Relaxed crystal structures

NaNi2H3S2O10 (C2/m), relaxed in r2SCAN+U:
{"group": "C2/m", "cell": {"a": 8.59, "b": 6.171, "c": 7.331, "beta": 114.87}, "sites": [["Na", "2a", 0, 0, 0], ["Ni", "4f", 0.25, 0.25, 0.5], ["H", "2c", 0, 0, 0.5], ["H", "4i", 0.1902, 0, 0.7316], ["S", "4i", 0.4086, 0, 0.2078], ["O", "4i", 0.1527, 0, 0.5863], ["O", "4i", 0.2799, 0, 1.0012], ["O", "4i", 0.3139, 0, 0.3428], ["O", "8j", 0.0166, 0.3024, 0.2517]]}

LiNi(SO4)(OH) (P-1), relaxed in r2SCAN+U:
{"group": "P-1", "cell": {"a": 5.105, "b": 5.447, "c": 7.157, "alpha": 106.64, "beta": 108.19, "gamma": 97.01}, "sites": [["Ni", "1a", 0, 0, 0], ["Ni", "1b", 0, 0, 0.5], ["S", "2i", 0.3289, 0.627, 0.2684], ["O", "2i", 0.6153, 0.7437, 0.4321], ["O", "2i", 0.1146, 0.6411, 0.3714], ["O", "2i", 0.3262, 0.3479, 0.1662], ["O", "2i", 0.2725, 0.7644, 0.1159], ["O", "2i", 0.1582, 0.9475, 0.7745], ["H", "2i", 0.343, 1.0677, 0.8428], ["Li", "2i", 0.246, 0.6163, 0.6855]]}

LiNiSi2O6 (C2/c), relaxed in r2SCAN:
{"group": "C2/c", "cell": {"a": 9.342, "b": 8.323, "c": 5.33, "beta": 108.64}, "sites": [["Li", "4e", 0, 0.2641, 0.25], ["Ni", "4e", 0, 0.9153, 0.25], ["Si", "8f", 0.2998, 0.0912, 0.2635], ["O", "8f", 0.1146, 0.0857, 0.159], ["O", "8f", 0.3673, 0.2692, 0.3223], ["O", "8f", 0.3614, 0.9982, 0.0505]]}

LiNiAsO4 (Imma), relaxed in r2SCAN+U:
{"group": "Imma", "cell": {"a": 5.684, "b": 5.87, "c": 8.092}, "sites": [["Li", "4d", 0.25, 0.25, 0.75], ["Ni", "4a", 0, 0, 0], ["As", "4e", 0, 0.25, 0.3696], ["O", "8h", 0, 0.0103, 0.2539], ["O", "8i", 0.2564, 0.25, 0.004]]}

Li3NiSbO5 (P-1), relaxed in r2SCAN+U:
{"group": "P-1", "cell": {"a": 5.169, "b": 7.909, "c": 5.922, "alpha": 67.4, "beta": 106.32, "gamma": 71.25}, "sites": [["Li", "1a", 0, 0, 0], ["Li", "1b", 0, 0, 0.5], ["Li", "2i", 0.4129, 0.1995, 0.4996], ["Li", "2i", 0.7758, 0.4017, 0.4989], ["Sb", "2i", 0.3948, 0.2069, -0.0023], ["Ni", "2i", 0.8039, 0.3961, 0.002], ["O", "2i", 0.7663, 0.9115, 0.2273], ["O", "2i", 0.2053, 0.1127, 0.2303], ["O", "2i", 0.594, 0.2954, 0.2363], ["O", "2i", 0.9803, 0.5167, 0.2329], ["O", "2i", 0.4135, 0.7008, 0.2349]]}

Na2LiNiSbO5 (P-1), relaxed in r2SCAN+U:
{"group": "P-1", "cell": {"a": 5.285, "b": 8.108, "c": 6.384, "alpha": 67.91, "beta": 106.28, "gamma": 71.15}, "sites": [["Li", "1a", 0, 0, 0], ["Li", "1b", 0, 0, 0.5], ["Na", "2i", 0.3987, 0.209, 0.494], ["Na", "2i", 0.7944, 0.3864, 0.5059], ["Sb", "2i", 0.4009, 0.2034, 0.0041], ["Ni", "2i", 0.8063, 0.3927, 0.004], ["O", "2i", 0.7591, 0.9156, 0.2076], ["O", "2i", 0.1987, 0.1189, 0.2088], ["O", "2i", 0.605, 0.2889, 0.2235], ["O", "2i", 0.9672, 0.5262, 0.2053], ["O", "2i", 0.4043, 0.7093, 0.2055]]}

LiAg2NiSbO5 (C2/m), relaxed in r2SCAN+U:
{"group": "C2/m", "cell": {"a": 5.316, "b": 15.296, "c": 6.747, "beta": 111.9}, "sites": [["Ni", "4g", 0, 0.1995, 0], ["Sb", "4g", 0, 0.3998, 0], ["Ag", "4h", 0, 0.1135, 0.5], ["Ag", "4h", 0, 0.3046, 0.5], ["Li", "4i", 0.1073, 0, 0.2068], ["O", "4i", 0.4439, 0, 0.174], ["O", "8j", 0.8967, 0.1033, 0.1714], ["O", "8j", 0.4144, 0.195, 0.1676]]}

Li2Ag2Bi2NiO8 (P2/m), relaxed in r2SCAN+U:
{"group": "P2/m", "cell": {"a": 10.449, "b": 3.223, "c": 7.072, "beta": 107.59}, "sites": [["Ni", "1a", 0, 0, 0], ["Bi", "2n", 0.2416, 0.5, 0.9296], ["Ag", "2n", 0.226, 0.5, 0.4277], ["Li", "2m", 0.5524, 0, 0.2159], ["O", "2n", 0.1245, 0.5, 0.1262], ["O", "2m", 0.368, 0, 0.0755], ["O", "2n", 0.6547, 0.5, 0.2777], ["O", "2m", 0.8912, 0, 0.2011]]}

LiAg2BiNiO5 (C2/m), relaxed in r2SCAN+U:
{"group": "C2/m", "cell": {"a": 5.393, "b": 15.842, "c": 6.784, "beta": 112.03}, "sites": [["Ni", "4g", 0, 0.2001, 0], ["Bi", "4g", 0, 0.3985, 0], ["Ag", "4h", 0, 0.1172, 0.5], ["Ag", "4h", 0, 0.3007, 0.5], ["Li", "4i", 0.1096, 0, 0.2138], ["O", "4i", 0.4467, 0, 0.188], ["O", "8j", 0.9173, 0.1048, 0.1766], ["O", "8j", 0.4071, 0.201, 0.1697]]}

LiAg2BiNiO5 (Cmcm), relaxed in r2SCAN+U:
{"group": "Cmcm", "cell": {"a": 15.832, "b": 5.399, "c": 12.667}, "sites": [["Ni", "8e", 0.2002, 0, 0], ["Bi", "8e", 0.3984, 0, 0], ["Ag", "8g", 0.1167, 0.8023, 0.25], ["Ag", "8g", 0.2001, 0.3139, 0.25], ["Li", "8f", 0, 0.0065, 0.1023], ["O", "8f", 0, 0.3544, 0.0918], ["O", "16h", 0.105, 0.8334, 0.0876], ["O", "16h", 0.201, 0.3267, 0.0842]]}

LiAg2BiNiO5 (C2/m), relaxed in r2SCAN+U:
{"group": "C2/m", "cell": {"a": 5.441, "b": 15.845, "c": 6.481, "beta": 107.08}, "sites": [["Ni", "4g", 0, 0.1992, 0], ["Bi", "4g", 0, 0.3977, 0], ["Ag", "4h", 0, 0.1049, 0.5], ["Ag", "4h", 0, 0.2957, 0.5], ["Li", "2a", 0, 0, 0], ["Li", "2d", 0, 0.5, 0.5], ["O", "4i", 0.4238, 0, 0.1944], ["O", "8j", 0.8917, 0.1024, 0.1677], ["O", "8j", 0.3862, 0.2025, 0.1685]]}
